Relaxed surfaces of Be2TeSe (P-4m2)

Miller indices refer to the conventional cell with roughly a = 3.8 Å, c = 5.4 Å. A slab's termination, or an adsorbate's site, needn't be the most stable one. Unless it was free, the lattice is the bulk crystal's, which may come from another functional.

A (100) slab (8 Be, 4 Se and 4 Te atoms), relaxed in r2SCAN+rVV10 with the first 8 atoms held:
16
Lattice="3.8218 0 0 0 5.3896 0 0 0 27.6362" pbc="T T F"
Se 1.911 2.695 10.952
Be 0 3.931 10.952
Te 0 0 12.863
Be 1.911 1.459 12.863
Se 1.911 2.695 14.774
Be 0 3.931 14.774
Te 0 0 16.684
Be 1.911 1.459 16.684
Se 1.911 2.602 7.102
Be 0 3.581 7.515
Te 0 0.012 9.011
Be 1.911 1.468 9.026
Se 1.911 2.722 18.554
Be 0 3.974 18.687
Be 1.911 1.078 19.973
Te 0 5.333 20.727

A (112) slab (14 Be, 7 Se and 7 Te atoms), relaxed in r2SCAN+rVV10:
28
Lattice="5.4048 0 0 0 7.6328 0 0 0 25.8669" pbc="T T F"
Te 0.038 3.853 6.942
Se 5.403 7.543 7.204
Be 4.462 1.805 7.61
Be 4.269 5.767 7.709
Be 1.301 7.521 9.021
Te 2.634 1.902 9.091
Be 1.247 3.883 9.076
Se 2.626 5.688 9.144
Se 5.347 3.789 10.985
Be 4.004 5.618 10.968
Te 5.353 7.617 11.041
Be 3.978 1.968 11.107
Be 1.283 3.708 12.828
Se 2.636 1.881 12.933
Te 2.637 5.698 12.933
Be 1.283 0.055 13.039
Be 3.978 1.795 14.76
Te 5.353 3.778 14.826
Be 4.004 5.777 14.899
Se 5.347 7.607 14.882
Se 2.626 5.707 16.723
Te 2.634 1.861 16.776
Be 1.301 3.874 16.845
Be 1.247 7.512 16.79
Be 4.269 5.628 18.158
Be 4.462 1.957 18.256
Se 5.403 3.853 18.663
Te 0.038 7.543 18.925
